Relaxed point defects in MgZn7Se8 (F-43m)

Each is one defect in a periodic cell, named by the atoms that it adds and removes. Nearby atoms may have rearranged, and its site needn't be the most stable one. Unless it was free, the lattice is the bulk crystal's, which may come from another functional.

In in place of one Zn atom (InMg4Se32Zn27, charge +1), loosely relaxed in r2SCAN:
64
Lattice="0 11.4021 0 -11.4021 0 0 0 0 11.4021" pbc="T T T"
Zn -8.565 2.835 0
Zn -2.842 2.832 -0.001
Se -4.271 1.416 1.414
Se -7.162 4.241 1.444
Se -1.418 4.27 1.412
Se -9.985 7.131 1.412
Se -4.233 7.172 1.441
Se -7.133 9.982 1.411
Se -1.452 9.951 1.444
Se -9.947 1.459 1.455
Zn -5.734 2.808 2.803
Zn -0.004 2.84 2.84
Zn -8.595 5.668 2.803
Zn -2.81 5.736 2.8
Zn -5.667 8.595 2.804
Zn -0.004 8.566 2.83
Zn -8.567 11.399 2.834
Zn -2.837 11.398 2.831
Se -7.164 1.452 4.232
Se -9.946 4.237 4.236
Se -4.211 4.22 4.208
Se -7.181 7.191 4.21
Se -1.45 7.167 4.23
Se -4.234 9.953 4.233
Se -1.418 1.418 4.265
Se -9.984 9.984 4.264
Mg -5.698 0.004 5.694
Zn -8.599 2.796 5.671
Zn -2.805 2.807 5.732
Mg -11.399 5.705 5.693
In -5.708 5.693 5.708
Zn -8.595 8.597 5.73
Zn -2.807 8.594 5.665
Zn -0.003 11.397 5.695
Se -9.987 1.411 7.132
Se -1.416 9.985 7.127
Se -4.239 1.457 7.159
Se -7.194 4.208 7.193
Se -1.448 4.243 7.157
Se -9.948 7.165 7.157
Se -4.211 7.191 7.18
Se -7.157 9.951 7.155
Zn -5.67 2.801 8.602
Zn -0.011 2.833 8.559
Zn -8.605 5.731 8.597
Zn -2.805 5.667 8.593
Zn -5.734 8.595 8.593
Zn -0.002 8.558 8.557
Zn -8.564 11.386 8.559
Zn -2.846 11.399 8.555
Se -1.461 1.452 9.94
Se -4.235 4.238 9.947
Se -7.163 7.162 9.943
Se -9.949 9.941 9.943
Se -7.136 1.411 9.981
Se -9.989 4.265 9.981
Se -1.415 7.133 9.978
Se -4.271 9.988 9.977
Mg -11.398 0.005 11.395
Mg -5.697 5.705 11.397
Zn -0.003 5.699 11.398
Zn -8.565 8.555 11.397
Zn -2.836 8.569 11.39
Zn -5.704 11.397 11.4

In in place of one Zn atom (InMg4Se32Zn27, atomic moments summing to 0.7 μB), relaxed in r2SCAN:
64
Lattice="0 11.4021 0 -11.4021 0 0 0 0 11.4021" pbc="T T T"
Zn -2.843 2.832 0.003
Zn -8.567 8.557 0
Zn -2.845 8.557 0.003
Se -4.265 1.4 1.403
Se -7.163 4.239 1.444
Se -1.401 4.272 1.393
Se -10.001 7.137 1.403
Se -1.454 9.949 1.446
Se -7.13 10 1.392
Se -9.942 1.46 1.451
Se -4.237 7.166 1.459
Zn -5.721 2.795 2.794
Zn -0.013 2.833 2.836
Zn -8.608 5.681 2.794
Zn -2.812 5.7 2.811
Zn -5.703 8.59 2.811
Zn -0.013 8.557 2.836
Zn -8.569 11.388 2.834
Zn -2.845 11.389 2.838
Se -4.134 4.104 4.129
Se -7.298 7.268 4.129
Se -7.173 1.447 4.227
Se -9.954 4.229 4.228
Se -1.462 7.165 4.236
Se -4.237 9.94 4.237
Se -1.411 1.399 4.26
Se -10.003 9.991 4.259
Zn -11.399 0.003 5.685
Mg -5.697 0.005 5.694
Zn -8.598 2.803 5.684
Zn -2.798 2.797 5.716
Mg -11.398 5.705 5.694
In -5.675 5.727 5.676
Zn -8.606 8.604 5.715
Zn -2.812 8.59 5.702
Se -9.995 1.406 7.129
Se -1.398 10.004 7.126
Se -4.234 1.452 7.167
Se -7.247 4.155 7.241
Se -1.45 4.242 7.158
Se -9.949 7.168 7.167
Se -7.16 9.951 7.157
Se -4.131 7.271 7.297
Zn -5.69 2.806 8.594
Zn -0.001 2.843 8.55
Zn -8.596 5.711 8.593
Zn -2.796 5.684 8.605
Zn -5.717 8.606 8.604
Zn -0.008 8.558 8.56
Zn -8.558 11.399 8.55
Zn -2.843 11.393 8.559
Se -1.456 1.458 9.936
Se -4.233 4.232 9.948
Se -7.168 7.168 9.946
Se -9.943 9.946 9.937
Se -7.134 1.406 9.988
Se -9.996 4.267 9.988
Se -1.406 7.139 9.997
Se -4.262 9.996 9.997
Mg -11.397 0.004 11.394
Zn -5.692 0.003 11.392
Zn -8.558 2.843 11.394
Zn -11.398 5.71 11.392
Mg -5.696 5.706 11.396

In in place of one Zn atom (InMg4Se32Zn27, charge -1), loosely relaxed in r2SCAN:
64
Lattice="0 11.4021 0 -11.4021 0 0 0 0 11.4021" pbc="T T T"
Mg -11.35 0.036 0.024
Zn -5.693 0.021 0.024
Zn -8.551 8.565 0.013
Zn -2.834 8.566 0.02
Se -9.563 1.288 1.335
Se -1.595 4.585 1.293
Se -4.275 1.449 1.441
Se -9.952 7.139 1.442
Se -7.068 9.933 1.424
Se -7.121 4.285 1.472
Se -4.273 7.213 1.459
Se -1.431 9.927 1.474
In -0.718 2.105 2.067
Zn -5.691 2.872 2.866
Zn -8.64 5.599 2.91
Zn -2.894 5.817 2.899
Zn -5.741 8.508 2.874
Zn -11.379 8.555 2.873
Zn -8.393 11.355 2.921
Zn -2.846 11.383 2.904
Se -10.084 4.074 4.078
Se -7.105 1.487 4.298
Se -4.261 4.31 4.303
Se -7.171 7.087 4.276
Se -1.441 7.192 4.286
Se -4.275 9.9 4.251
Se -9.943 9.996 4.299
Se -1.548 1.313 4.551
Zn -8.653 2.896 5.608
Mg -11.347 5.606 5.599
Zn -5.735 5.7 5.715
Zn -8.561 8.523 5.717
Zn -2.857 8.562 5.732
Mg -5.677 11.393 5.727
Zn -2.888 2.892 5.799
Zn -11.371 11.368 5.794
Se -7.186 4.273 7.09
Se -9.964 7.112 7.125
Se -4.3 7.137 7.132
Se -9.946 1.434 7.154
Se -4.27 1.464 7.201
Se -1.44 4.285 7.177
Se -7.162 9.93 7.162
Se -1.427 9.952 7.167
Zn -5.744 2.875 8.506
Zn -8.58 5.686 8.548
Zn -11.387 8.524 8.524
Zn -2.837 0.019 8.56
Zn 0 2.857 8.553
Zn -2.849 5.733 8.55
Zn -5.705 8.566 8.58
Zn -8.531 11.399 8.575
Se -7.071 1.428 9.935
Se -1.459 1.479 9.927
Se -4.289 4.269 9.882
Se -7.182 7.16 9.932
Se -1.43 7.176 9.941
Se -9.949 9.923 9.921
Se -9.972 4.276 10.008
Se -4.264 9.994 9.988
Zn -8.435 2.883 11.374
Zn -2.881 2.918 11.374
Mg -5.688 5.731 11.395
Zn -11.383 5.791 11.371

In in place of one Zn atom (InMg4Se32Zn27, charge +1), relaxed in HSE06:
64
Lattice="0 11.4021 0 -11.4021 0 0 0 0 11.4021" pbc="T T T"
Zn -8.557 2.845 -0.001
Se -4.27 1.419 1.415
Se -7.153 4.248 1.444
Se -1.42 4.27 1.415
Se -9.982 7.132 1.415
Se -4.244 7.157 1.445
Se -1.452 9.95 1.447
Se -7.132 9.982 1.415
Se -9.946 1.455 1.452
Zn -5.73 2.811 2.807
Zn -0.002 2.843 2.844
Zn -8.59 5.671 2.807
Zn -2.814 5.729 2.808
Zn -5.673 8.589 2.808
Zn -0.002 8.557 2.841
Zn -8.558 11.4 2.843
Zn -2.845 11.399 2.841
Se -7.157 1.452 4.24
Se -9.949 4.244 4.24
Se -4.209 4.214 4.205
Se -7.187 7.192 4.205
Se -1.451 7.158 4.239
Se -4.244 9.95 4.239
Se -1.419 1.42 4.266
Se -9.982 9.982 4.265
Mg -5.698 0.002 5.693
Zn -8.596 2.805 5.671
Zn -2.812 2.811 5.726
Mg -11.4 5.703 5.692
In -5.708 5.694 5.703
Zn -8.591 8.59 5.726
Zn -2.813 8.588 5.669
Zn -0.002 11.399 5.698
Se -9.984 1.417 7.13
Se -1.449 4.249 7.148
Se -7.153 9.953 7.148
Se -1.42 9.981 7.127
Se -4.246 1.452 7.152
Se -7.198 4.203 7.194
Se -9.95 7.156 7.151
Se -4.21 7.191 7.182
Zn -5.675 2.806 8.591
Zn -0.004 2.845 8.552
Zn -8.596 5.727 8.591
Zn -2.812 5.671 8.586
Zn -5.731 8.59 8.586
Zn -0.001 8.554 8.554
Zn -8.557 11.397 8.553
Zn -2.848 11.4 8.554
Se -1.457 1.456 9.941
Se -4.245 4.244 9.944
Se -7.157 7.156 9.944
Se -9.946 9.944 9.941
Se -7.134 1.417 9.979
Se -9.984 4.268 9.979
Se -1.419 7.132 9.977
Se -4.27 9.982 9.977
Mg -11.399 0.003 11.393
Zn -2.848 2.843 11.399
Mg -5.698 5.703 11.394
Zn -0.002 5.7 11.4
Zn -8.558 8.554 11.399
Zn -2.845 8.557 11.399
Zn -5.702 11.4 11.4

In in place of one Zn atom (InMg4Se32Zn27, atomic moments summing to 0.7 μB), relaxed in HSE06:
64
Lattice="0 11.4021 0 -11.4021 0 0 0 0 11.4021" pbc="T T T"
Zn -2.848 2.841 0.001
Zn -8.56 8.553 0
Zn -2.85 8.552 0.001
Se -4.266 1.4 1.4
Se -9.947 1.454 1.449
Se -7.158 4.244 1.448
Se -1.404 4.267 1.399
Se -10.002 7.135 1.4
Se -1.454 9.948 1.448
Se -7.135 9.998 1.399
Se -4.247 7.155 1.455
Zn -5.715 2.797 2.8
Zn -0.005 2.841 2.844
Zn -8.605 5.686 2.799
Zn -2.818 5.697 2.813
Zn -5.705 8.584 2.813
Zn -0.006 8.552 2.845
Zn -8.561 11.396 2.844
Zn -2.85 11.395 2.845
Se -4.138 4.107 4.132
Se -7.295 7.264 4.131
Se -7.161 1.448 4.239
Se -9.953 4.24 4.239
Se -1.46 7.154 4.242
Se -4.247 9.941 4.242
Se -1.406 1.4 4.262
Se -10.002 9.996 4.262
Zn -11.4 0.001 5.697
Mg -5.7 -0.001 5.695
Zn -8.586 2.816 5.691
Zn -2.805 2.798 5.71
In -5.659 5.744 5.653
Mg 0 5.702 5.695
Zn -8.604 8.596 5.71
Zn -2.818 8.584 5.7
Se -9.989 1.412 7.13
Se -1.404 9.997 7.13
Se -4.244 1.449 7.156
Se -7.223 4.179 7.216
Se -1.453 4.244 7.152
Se -9.953 7.157 7.156
Se -7.157 9.948 7.152
Se -4.138 7.264 7.288
Zn -5.696 2.816 8.581
Zn -0.001 2.845 8.551
Zn -8.585 5.705 8.58
Zn -2.805 5.686 8.599
Zn -5.715 8.596 8.599
Zn -0.005 8.553 8.556
Zn -8.556 11.4 8.551
Zn -2.848 11.396 8.556
Se -1.454 1.455 9.942
Se -4.244 4.24 9.948
Se -7.161 7.157 9.948
Se -9.947 9.947 9.942
Se -7.135 1.412 9.985
Se -9.989 4.267 9.984
Se -1.405 7.135 9.996
Se -4.267 9.996 9.996
Mg -11.401 0 11.396
Zn -5.702 0.001 11.396
Zn -8.556 2.845 11.398
Zn -11.4 5.7 11.396
Mg -5.7 5.701 11.398

In in place of one Zn atom (InMg4Se32Zn27, charge -1), relaxed in HSE06:
64
Lattice="0 11.4021 0 -11.4021 0 0 0 0 11.4021" pbc="T T T"
Zn -2.852 2.833 0.011
Mg -5.711 5.693 0.011
Zn -2.866 8.537 0.014
Zn -8.57 8.552 0.011
Mg -0.011 11.392 0.01
Se -4.272 1.377 1.389
Se -9.95 1.454 1.441
Se -1.39 4.262 1.389
Se -10.029 7.132 1.388
Se -7.141 10.015 1.387
Se -7.169 4.234 1.475
Se -4.26 7.143 1.462
Se -1.465 9.939 1.464
Zn -5.734 2.742 2.812
Zn -2.844 5.643 2.843
Zn -8.663 5.669 2.81
Zn -5.76 8.559 2.843
Zn -0.012 2.833 2.851
Zn -0.015 8.537 2.866
Zn -8.571 11.392 2.85
Zn -2.866 11.389 2.865
Se -4.1 3.937 4.099
Se -7.472 7.307 4.095
Se -7.186 1.426 4.261
Se -1.39 1.377 4.271
Se -9.978 4.218 4.261
Se -1.464 7.143 4.26
Se -4.26 9.941 4.259
Se -10.029 10.015 4.271
In -5.038 6.374 5.032
Zn -11.378 0.027 5.716
Zn -2.812 2.742 5.733
Zn -8.483 2.922 5.746
Mg -0.011 5.693 5.709
Zn -8.662 8.592 5.733
Mg -5.71 11.393 5.71
Zn -2.842 8.561 5.759
Se -7.002 4.404 6.999
Se -9.947 1.457 7.122
Se -1.388 10.015 7.14
Se -4.262 1.427 7.185
Se -1.476 4.234 7.168
Se -9.977 7.141 7.184
Se -7.169 9.927 7.168
Se -4.095 7.307 7.468
Zn -8.55 0.01 8.549
Zn -11.392 2.853 8.549
Zn -5.747 2.922 8.481
Zn -8.483 5.657 8.482
Zn -0.011 8.552 8.57
Zn -2.852 11.392 8.57
Zn -2.811 5.669 8.66
Zn -5.733 8.591 8.66
Se -7.123 1.457 9.945
Se -1.441 1.454 9.948
Se -9.947 4.28 9.946
Se -9.949 9.962 9.948
Se -4.262 4.218 9.976
Se -7.185 7.141 9.976
Se -1.39 7.132 10.027
Se -4.272 10.014 10.027
Zn -5.718 0.027 11.377
Zn -8.55 2.853 11.392
Zn -11.378 5.686 11.377

Ga in place of one Mg atom (GaMg3Se32Zn28, charge -1), relaxed in r2SCAN:
64
Lattice="0 11.4021 0 -11.4021 0 0 0 0 11.4021" pbc="T T T"
Zn -2.895 2.843 0.035
Mg -5.679 5.725 0.02
Zn -0.023 5.719 0.023
Zn -8.561 8.508 0.035
Zn -5.683 11.38 0.024
Zn -8.576 2.827 0.052
Zn -2.754 8.649 0.072
Se -1.293 10.109 1.293
Se -1.446 4.277 1.445
Se -4.207 7.198 1.448
Se -7.126 9.957 1.445
Se -4.29 1.414 1.463
Se -7.148 4.255 1.468
Se -9.991 7.114 1.462
Se -9.943 1.46 1.586
Zn -0.073 8.649 2.755
Zn -2.753 11.33 2.754
Zn -5.715 2.841 2.874
Zn -0.036 2.843 2.894
Zn -8.564 5.689 2.873
Zn -2.862 5.726 2.861
Zn -5.678 8.542 2.863
Zn -8.559 11.368 2.894
Se -1.449 7.198 4.207
Se -4.207 9.957 4.206
Se -7.159 1.449 4.264
Se -1.462 1.414 4.291
Se -9.955 4.244 4.263
Se -4.281 4.286 4.281
Se -7.121 7.123 4.281
Se -9.99 9.943 4.29
Zn -8.573 2.83 5.71
Zn -2.874 2.841 5.715
Zn -5.722 5.684 5.721
Mg -0.02 5.724 5.679
Zn -8.565 8.531 5.715
Zn -2.864 8.542 5.678
Mg -5.681 11.384 5.68
Zn -0.024 11.38 5.684
Se -10 1.403 7.095
Se -7.145 4.261 7.144
Se -1.468 4.255 7.148
Se -4.282 7.122 7.119
Se -7.149 9.935 7.149
Se -1.447 9.957 7.126
Se -4.264 1.448 7.159
Se -9.955 7.14 7.158
Zn -5.71 2.83 8.573
Zn -0.051 2.826 8.576
Zn -8.574 5.695 8.573
Zn -2.873 5.689 8.564
Zn -5.715 8.53 8.564
Zn -0.036 8.508 8.56
Zn -8.577 11.351 8.577
Zn -2.895 11.368 8.56
Se -1.586 1.459 9.944
Se -9.945 9.816 9.944
Se -7.096 1.403 10
Se -4.264 4.245 9.955
Se -10 4.307 10
Se -7.159 7.14 9.955
Se -1.462 7.113 9.991
Se -4.29 9.941 9.99
Ga -10.49 0.914 10.49

Ga in place of one Mg atom (GaMg3Se32Zn28, atomic moments summing to 0.7 μB), relaxed in r2SCAN:
64
Lattice="0 11.4021 0 -11.4021 0 0 0 0 11.4021" pbc="T T T"
Zn -8.555 2.853 0.002
Zn -2.862 2.874 0.012
Zn -8.528 8.54 0.012
Se -4.276 1.44 1.423
Se -1.413 4.291 1.413
Se -9.965 7.128 1.422
Se -4.232 7.171 1.445
Se -7.111 9.99 1.412
Se -1.448 9.954 1.448
Se -9.936 1.466 1.491
Se -7.156 4.25 1.456
Zn -2.85 0.026 2.849
Zn -2.838 5.721 2.837
Zn -5.682 8.565 2.837
Zn -5.7 2.87 2.856
Zn -0.012 2.875 2.863
Zn -8.536 5.707 2.858
Zn -11.376 8.554 2.852
Zn -8.528 11.389 2.862
Se -7.151 1.471 4.242
Se -9.932 4.253 4.243
Se -1.445 7.171 4.232
Se -4.232 9.958 4.231
Se -1.423 1.44 4.275
Se -4.261 4.296 4.261
Se -7.109 7.144 4.261
Se -9.964 9.982 4.276
Zn -11.386 0.02 5.693
Mg -5.697 0.009 5.697
Zn -8.538 2.865 5.698
Zn -2.857 2.87 5.7
Mg -11.395 5.704 5.698
Zn -5.687 5.719 5.687
Zn -8.535 8.55 5.7
Zn -2.838 8.565 5.681
Se -9.968 1.438 7.128
Se -7.111 4.292 7.111
Se -4.262 7.144 7.108
Se -9.932 7.16 7.149
Se -1.412 9.99 7.111
Se -4.242 1.47 7.151
Se -1.455 4.249 7.156
Se -7.156 9.951 7.155
Zn -5.699 2.865 8.538
Zn -8.538 5.705 8.537
Zn -2.858 5.706 8.535
Zn -5.7 8.55 8.534
Zn -0.012 8.54 8.528
Zn -2.862 11.389 8.528
Zn -8.555 0.002 8.554
Zn -0.001 2.851 8.555
Se -1.491 1.466 9.936
Se -4.242 4.252 9.932
Se -7.15 7.161 9.932
Se -9.935 9.911 9.935
Se -7.13 1.439 9.967
Se -9.967 4.277 9.967
Se -1.423 7.128 9.964
Se -4.277 9.982 9.964
Ga -11.385 0.016 11.385
Zn -5.694 0.021 11.385
Zn -11.386 5.712 11.385
Mg -5.698 5.704 11.394
Zn -2.852 8.554 11.376

Ga in place of one Mg atom (GaMg7Se64Zn56, charge +1), relaxed in r2SCAN:
128
Lattice="-11.4021 0 11.4021 0 11.4021 11.4021 -11.4021 11.4021 0" pbc="T T T"
Ga -0.001 0 0.001
Zn -2.855 2.856 0.043
Zn -8.548 8.549 0.044
Zn -2.855 0.044 2.854
Zn -5.712 2.86 2.86
Zn -0.043 2.855 2.854
Zn -8.543 5.692 2.859
Zn -2.859 5.714 2.859
Zn -11.36 8.548 2.856
Zn -5.691 8.544 2.859
Zn -8.547 11.361 2.856
Se -4.274 4.274 4.274
Se -7.126 7.126 4.275
Se -9.977 9.977 4.285
Se -12.826 12.825 4.285
Zn -8.543 2.859 5.691
Zn -2.86 2.86 5.711
Zn -5.701 5.701 5.701
Zn -8.543 8.544 5.711
Zn -2.859 8.543 5.69
Zn -14.249 8.557 5.702
Zn -11.402 11.403 5.721
Zn -8.556 14.25 5.702
Se -7.127 4.274 7.128
Se -4.275 7.126 7.127
Se -12.829 9.974 7.13
Se -9.975 12.828 7.13
Se -9.948 7.157 7.158
Se -7.159 9.947 7.159
Se -15.647 12.855 7.157
Se -12.857 15.645 7.159
Zn -8.549 0.044 8.549
Zn -11.361 2.855 8.548
Zn -5.692 2.859 8.543
Zn -8.543 5.712 8.543
Zn -2.86 5.692 8.543
Zn -5.712 8.544 8.543
Zn -0.044 8.549 8.548
Zn -2.856 11.361 8.546
Zn -14.249 5.704 8.555
Zn -17.104 8.558 8.556
Zn -11.398 8.556 8.553
Zn -14.251 11.409 8.553
Zn -8.554 11.4 8.553
Zn -11.407 14.252 8.554
Zn -5.703 14.25 8.555
Zn -8.557 17.105 8.556
Se -7.157 7.157 9.949
Se -9.943 9.943 9.943
Se -12.859 12.859 9.945
Se -15.645 15.644 9.947
Se -9.979 4.283 9.978
Se -12.829 7.13 9.974
Se -15.674 9.975 9.975
Se -4.285 9.977 9.977
Se -18.52 12.825 9.979
Se -7.13 12.829 9.975
Se -9.975 15.674 9.975
Se -12.827 18.518 9.978
Zn -8.549 2.855 11.36
Zn -11.402 5.723 11.402
Zn -2.856 8.548 11.359
Zn -14.251 8.556 11.406
Zn -8.553 8.555 11.397
Zn -17.084 11.403 11.403
Mg -11.401 11.401 11.402
Zn -5.721 11.403 11.402
Zn -14.25 14.252 11.397
Zn -8.555 14.252 11.406
Mg -17.103 17.101 11.409
Zn -11.403 17.085 11.403
Se -12.826 4.283 12.826
Se -9.975 7.13 12.829
Se -18.52 9.977 12.828
Se -7.13 9.974 12.83
Se -21.403 12.8 12.803
Se -15.674 12.829 12.829
Se -4.285 12.825 12.826
Se -12.829 15.673 12.83
Se -9.977 18.518 12.828
Se -12.803 21.4 12.803
Se -15.646 7.158 12.854
Se -12.861 9.943 12.861
Se -9.944 12.86 12.859
Se -18.582 15.624 12.856
Se -7.159 15.645 12.857
Se -15.625 18.581 12.854
Zn -8.555 5.704 14.248
Zn -5.702 8.557 14.249
Zn -14.25 11.4 14.249
Zn -17.103 14.25 14.249
Zn -11.398 14.252 14.249
Zn -14.249 17.104 14.249
Zn -11.406 8.556 14.25
Zn -8.554 11.409 14.25
Se -12.854 7.157 15.647
Se -15.644 9.947 15.644
Se -18.58 12.854 15.626
Se -7.157 12.855 15.648
Se -21.35 15.624 15.624
Se -9.947 15.644 15.645
Se -12.854 18.581 15.626
Se -15.623 21.351 15.624
Se -9.975 9.975 15.674
Se -12.829 12.829 15.674
Se -15.676 15.676 15.676
Se -18.53 18.53 15.677
Zn -8.556 8.558 17.103
Mg -17.103 11.405 17.103
Zn -11.403 11.403 17.083
Zn -14.249 14.251 17.102
Mg -22.797 17.101 17.104
Zn -17.104 17.104 17.104
Mg -11.407 17.101 17.103
Mg -17.103 22.795 17.104
Se -12.827 9.977 18.52
Se -9.979 12.825 18.52
Se -18.532 15.676 18.532
Se -15.677 18.53 18.531
Se -15.626 12.855 18.58
Se -12.856 15.624 18.582
Se -21.353 18.581 18.582
Se -18.583 21.351 18.583
Se -12.803 12.8 21.404
Se -15.624 15.624 21.35
Se -18.581 18.581 21.353
Se -21.405 21.402 21.405
Mg -17.103 17.101 22.798

Ga in place of one Mg atom (GaMg3Se32Zn28, charge +1), loosely relaxed in HSE06:
64
Lattice="0 11.4021 0 -11.4021 0 0 0 0 11.4021" pbc="T T T"
Zn -2.849 2.861 0.021
Zn -8.543 8.554 0.022
Se -10.003 1.402 1.382
Se -4.267 1.431 1.416
Se -7.159 4.245 1.439
Se -1.415 4.283 1.415
Se -9.973 7.136 1.416
Se -4.226 7.178 1.447
Se -7.121 9.99 1.415
Se -1.387 10.019 1.387
Zn -5.698 2.86 2.845
Zn -0.02 2.861 2.849
Zn -8.543 5.706 2.845
Zn -2.848 5.706 2.848
Zn -11.371 8.554 2.85
Zn -5.698 8.556 2.848
Zn -8.544 11.384 2.848
Zn -2.851 0.033 2.85
Se -7.161 1.461 4.225
Se -9.942 4.243 4.226
Se -1.447 7.178 4.226
Se -4.227 9.957 4.226
Se -1.415 1.432 4.266
Se -4.268 4.282 4.267
Se -7.122 7.136 4.267
Se -9.972 9.988 4.266
Zn -11.398 0.006 5.694
Mg -5.691 0.013 5.691
Zn -8.545 2.858 5.695
Zn -2.845 2.86 5.697
Mg -11.392 5.713 5.691
Zn -5.695 5.708 5.695
Zn -8.544 8.559 5.697
Zn -2.848 8.556 5.698
Se -9.974 1.431 7.117
Se -7.119 4.285 7.118
Se -4.267 7.136 7.121
Se -1.415 9.989 7.12
Se -4.225 1.461 7.161
Se -1.439 4.244 7.159
Se -9.942 7.18 7.162
Se -7.16 9.964 7.159
Zn -8.541 0.036 8.541
Zn -11.369 2.861 8.542
Zn -5.695 2.858 8.545
Zn -8.545 5.708 8.545
Zn -2.845 5.706 8.543
Zn -5.697 8.558 8.543
Zn -0.022 8.555 8.543
Zn -2.849 11.383 8.543
Se -4.226 4.242 9.942
Se -7.162 7.179 9.942
Se -7.118 1.432 9.974
Se -1.383 1.404 10
Se -9.972 4.286 9.973
Se -1.417 7.136 9.973
Se -9.998 10.02 9.998
Se -4.267 9.988 9.972
Ga -11.396 0.007 11.394
Zn -5.695 0.006 11.398
Zn -8.543 2.86 11.371
Zn -11.398 5.708 11.397
Mg -5.691 5.714 11.391
Zn -2.849 8.555 11.372

Ga in place of one Mg atom (GaMg3Se32Zn28, atomic moments summing to 0.7 μB), relaxed in HSE06:
64
Lattice="0 11.4021 0 -11.4021 0 0 0 0 11.4021" pbc="T T T"
Se -4.267 1.436 1.416
Se -7.143 4.261 1.447
Se -1.419 4.281 1.418
Se -9.968 7.137 1.417
Se -4.24 7.163 1.444
Se -7.123 9.985 1.419
Se -1.438 9.968 1.437
Se -9.922 1.483 1.488
Zn -2.846 0.014 2.846
Zn -5.698 2.856 2.847
Zn -8.548 5.706 2.847
Zn -2.843 5.71 2.843
Zn -11.391 8.558 2.846
Zn -5.693 8.561 2.842
Zn -8.532 0.007 2.86
Zn -11.398 2.871 2.861
Se -1.445 7.163 4.24
Se -4.24 9.959 4.24
Se -1.417 1.436 4.267
Se -7.142 1.469 4.253
Se -9.936 4.261 4.253
Se -4.265 4.283 4.265
Se -7.121 7.14 4.265
Se -9.968 9.987 4.266
Zn -11.397 0.007 5.697
Mg -5.693 0.012 5.692
Zn -8.549 2.855 5.704
Zn -2.847 2.856 5.698
Mg -11.393 5.71 5.693
Zn -5.694 5.71 5.693
Zn -8.548 8.557 5.699
Zn -2.843 8.561 5.693
Se -9.974 1.43 7.125
Se -4.253 1.469 7.142
Se -7.118 4.285 7.118
Se -1.448 4.261 7.142
Se -4.265 7.139 7.12
Se -9.935 7.15 7.142
Se -7.142 9.957 7.142
Se -1.419 9.985 7.123
Zn -8.545 0.003 8.544
Zn -2.861 0.006 8.532
Zn -5.704 2.855 8.549
Zn 0.001 2.859 8.544
Zn -8.549 5.699 8.549
Zn -2.847 5.705 8.547
Zn -11.398 8.543 8.531
Zn -5.698 8.557 8.548
Se -1.488 1.482 9.922
Se -4.253 4.261 9.936
Se -7.142 7.15 9.935
Se -9.922 9.915 9.921
Se -7.125 1.43 9.974
Se -9.975 4.278 9.974
Se -1.417 7.137 9.967
Se -4.267 9.988 9.968
Ga -11.368 0.036 11.368
Zn -5.698 0.007 11.397
Zn -8.544 2.859 11.401
Zn -2.861 2.871 11.398
Zn -11.397 5.707 11.397
Mg -5.693 5.71 11.392
Zn -8.532 8.543 11.397
Zn -2.846 8.558 11.39

Ga in place of one Mg atom (GaMg3Se32Zn28, charge -1), relaxed in HSE06:
64
Lattice="0 11.4021 0 -11.4021 0 0 0 0 11.4021" pbc="T T T"
Zn -8.563 2.841 0.045
Zn -2.893 2.843 0.029
Mg -5.685 5.719 0.021
Zn -0.012 5.71 0.012
Zn -8.561 8.511 0.029
Zn -5.694 11.391 0.012
Zn -2.775 8.629 0.08
Se -1.301 10.104 1.301
Se -1.439 4.268 1.439
Se -7.136 9.965 1.439
Se -4.289 1.407 1.461
Se -7.143 4.261 1.469
Se -9.997 7.115 1.461
Se -4.227 7.177 1.461
Se -9.941 1.463 1.578
Zn -0.081 8.629 2.775
Zn -2.775 11.323 2.775
Zn -5.71 2.84 2.864
Zn -0.029 2.843 2.892
Zn -8.564 5.694 2.864
Zn -2.86 5.703 2.859
Zn -5.701 8.544 2.859
Zn -8.561 11.374 2.892
Se -1.461 7.176 4.227
Se -4.228 9.943 4.228
Se -7.152 1.447 4.268
Se -1.46 1.407 4.288
Se -9.957 4.252 4.268
Se -4.283 4.274 4.283
Se -7.129 7.121 4.283
Se -9.996 9.943 4.288
Zn -8.566 2.838 5.706
Zn -2.864 2.84 5.709
Zn -5.712 5.692 5.712
Mg -0.022 5.718 5.685
Zn -8.563 8.54 5.709
Zn -2.86 8.544 5.7
Mg -5.686 11.383 5.685
Zn -0.012 11.391 5.694
Se -9.991 1.412 7.109
Se -7.138 4.266 7.137
Se -1.469 4.26 7.143
Se -4.283 7.12 7.128
Se -7.143 9.935 7.143
Se -1.439 9.965 7.135
Se -4.269 1.447 7.151
Se -9.957 7.135 7.151
Zn -5.706 2.838 8.565
Zn -0.045 2.84 8.564
Zn -8.566 5.698 8.565
Zn -2.864 5.694 8.564
Zn -5.709 8.539 8.563
Zn -0.029 8.511 8.561
Zn -8.564 11.359 8.564
Zn -2.893 11.374 8.561
Se -1.579 1.462 9.941
Se -9.942 9.825 9.941
Se -7.109 1.413 9.991
Se -9.991 4.295 9.991
Se -4.269 4.252 9.957
Se -7.152 7.135 9.957
Se -1.461 7.115 9.996
Se -4.289 9.943 9.996
Ga -10.493 0.911 10.492
